Relaxed surfaces of PrTeRh (F-43m)

Miller indices refer to the conventional cell with roughly a = 6.7 Å. A slab's termination, or an adsorbate's site, needn't be the most stable one. Unless it was free, the lattice is the bulk crystal's, which may come from another functional.

A (110) slab (7 Pr, 7 Rh and 7 Te atoms), relaxed in r2SCAN:
21
Lattice="4.7256 0 0 0 6.6831 0 0 0 29.7369" pbc="T T F"
Te 0 3.314 7.702
Pr 0 6.658 7.787
Rh 2.363 1.576 8.055
Pr 2.363 3.333 10.11
Rh 0 5.13 10.131
Te 2.363 6.64 10.137
Pr 0 0.03 12.507
Rh 2.363 1.686 12.515
Te 0 3.357 12.505
Te 2.363 0.006 14.868
Pr 2.363 3.353 14.868
Rh 0 5.032 14.868
Pr 0 0.03 17.23
Rh 2.363 1.686 17.222
Te 0 3.357 17.232
Pr 2.363 3.333 19.626
Rh 0 5.13 19.606
Te 2.363 6.64 19.6
Rh 2.363 1.576 21.682
Pr 0 6.658 21.95
Te 0 3.314 22.034

A (100) slab (10 Pr, 10 Rh and 10 Te atoms), relaxed in r2SCAN:
30
Lattice="6.6831 0 0 0 6.6831 0 0 0 32.2677" pbc="T T F"
Rh 1.671 5.012 8.33
Te 3.359 0.017 9.456
Pr 6.648 0.035 9.461
Pr 3.377 3.306 9.461
Te 6.666 3.324 9.456
Rh 1.671 1.671 11.151
Rh 5.012 5.012 11.151
Te 6.675 0.008 12.785
Pr 0.009 3.35 12.794
Te 3.349 3.334 12.785
Pr 3.333 6.675 12.794
Rh 5.012 1.671 14.454
Rh 1.671 5.012 14.474
Te 3.34 0 16.134
Pr 6.68 0 16.134
Te 0.001 3.342 16.134
Pr 3.345 3.342 16.134
Rh 1.671 1.671 17.794
Rh 5.012 5.012 17.813
Pr 3.333 0.008 19.474
Pr 0.009 3.333 19.474
Te 3.349 3.349 19.483
Te 6.675 6.675 19.483
Rh 5.012 1.671 21.117
Rh 1.671 5.012 21.117
Pr 3.377 3.377 22.807
Te 6.666 3.359 22.811
Pr 6.648 6.648 22.807
Te 3.359 6.666 22.811
Rh 1.671 1.671 23.938

A (210) slab (20 Pr, 20 Rh and 20 Te atoms), relaxed in r2SCAN with the first 26 atoms held:
60
Lattice="8.1851 0 0 -2.7284 12.2016 0 0 0 30.5038" pbc="T T F"
Rh 0 1.83 12.263
Rh 2.728 7.931 12.263
Pr 5.457 1.22 13.01
Te 6.821 4.271 13.01
Pr 0 7.321 13.01
Te 1.364 10.371 13.01
Rh 4.093 3.66 13.758
Rh -1.364 9.761 13.758
Te 0 0 14.505
Pr 1.364 3.05 14.505
Te 2.728 6.101 14.505
Pr 4.093 9.151 14.505
Rh 0 5.491 15.252
Rh 2.728 11.591 15.252
Te 4.093 1.83 15.999
Pr 5.457 4.881 15.999
Te -1.364 7.931 15.999
Pr 0 10.981 15.999
Rh 1.364 1.22 16.746
Rh 4.093 7.321 16.746
Pr 6.821 0.61 17.493
Te 0 3.66 17.493
Pr 1.364 6.711 17.493
Te 2.728 9.761 17.493
Rh 5.457 3.05 18.241
Rh 0 9.151 18.241
Rh 6.438 2.527 8.22
Te 5.38 4.995 8.426
Te -0.085 10.974 8.518
Pr 3.986 1.834 8.569
Pr -1.334 7.937 8.633
Rh 5.423 10.225 9.547
Rh 2.741 4.181 9.553
Te 6.772 0.508 9.926
Pr -0.072 3.64 10.026
Te 1.334 6.658 9.998
Pr 2.63 9.695 9.961
Rh -1.379 6.212 10.763
Rh 1.389 12.189 10.824
Te 2.682 2.391 11.531
Pr 4.079 5.448 11.495
Te 5.389 8.489 11.527
Pr -1.395 11.561 11.507
Pr 2.725 2.391 19.017
Te 4.086 5.414 18.975
Pr 5.432 8.503 18.995
Te -1.365 11.508 18.968
Rh 1.445 4.934 19.734
Rh 4.08 10.994 19.68
Pr 6.843 4.203 20.485
Te -0.037 7.261 20.497
Pr 1.39 10.254 20.535
Te 5.439 1.116 20.577
Rh 2.738 0.473 20.917
Rh 5.257 6.66 20.991
Pr 2.692 6.136 21.883
Pr -2.636 12.118 21.923
Te 4.144 9.109 22.017
Te 1.515 3.075 22.057
Rh 7.172 2.207 22.274

A (331) slab (20 Pr, 20 Rh and 20 Te atoms), relaxed in r2SCAN with the first 28 atoms held:
60
Lattice="9.4513 0 0 2.3628 10.2993 0 0 0 30.892" pbc="T T F"
Te 4.726 4.337 12.38
Te 9.451 4.337 12.38
Rh 2.363 2.71 12.763
Rh 7.088 2.71 12.763
Pr 4.726 1.084 13.146
Pr 9.451 1.084 13.146
Te 2.363 8.131 13.913
Te 7.088 8.131 13.913
Rh 4.726 6.505 14.296
Rh 9.451 6.505 14.296
Pr 2.363 4.879 14.679
Pr 7.088 4.879 14.679
Te 2.363 1.626 15.446
Te 7.088 1.626 15.446
Rh 0 0 15.829
Rh 4.726 0 15.829
Pr 4.726 8.673 16.213
Pr 9.451 8.673 16.213
Te 4.726 5.421 16.979
Te 9.451 5.421 16.979
Rh 2.363 3.794 17.363
Rh 7.088 3.794 17.363
Pr 4.726 2.168 17.746
Pr 9.451 2.168 17.746
Te 2.363 9.215 18.512
Te 7.088 9.215 18.512
Rh 4.726 7.589 18.896
Rh 9.451 7.589 18.896
Te 4.727 3.018 7.655
Rh 2.591 1.492 8.515
Rh 6.862 1.485 8.507
Pr 7.084 10.106 8.534
Pr 0.004 0.011 8.57
Te 2.365 7.098 9.237
Te 7.087 6.994 9.276
Rh 4.725 5.378 9.896
Pr 2.379 3.843 10.025
Pr 7.072 3.81 10.038
Rh 9.459 5.49 9.982
Te 2.352 0.508 10.896
Te 7.1 0.51 10.895
Rh 2.367 9.337 11.118
Rh 7.082 9.286 11.24
Pr 4.723 7.564 11.571
Pr 9.454 7.589 11.591
Pr 2.356 5.931 19.292
Pr 7.094 5.932 19.301
Te 2.376 2.557 20.064
Te 7.077 2.562 20.063
Rh 9.45 1.092 20.304
Rh 4.728 1.051 20.356
Pr 4.76 9.606 20.946
Pr 9.419 9.609 20.947
Te 4.709 6.398 21.614
Te 9.464 6.4 21.649
Rh 2.274 4.622 21.69
Rh 7.186 4.624 21.697
Pr 4.729 3.195 22.3
Pr 9.453 3.17 22.295
Te 4.725 0.115 23.046
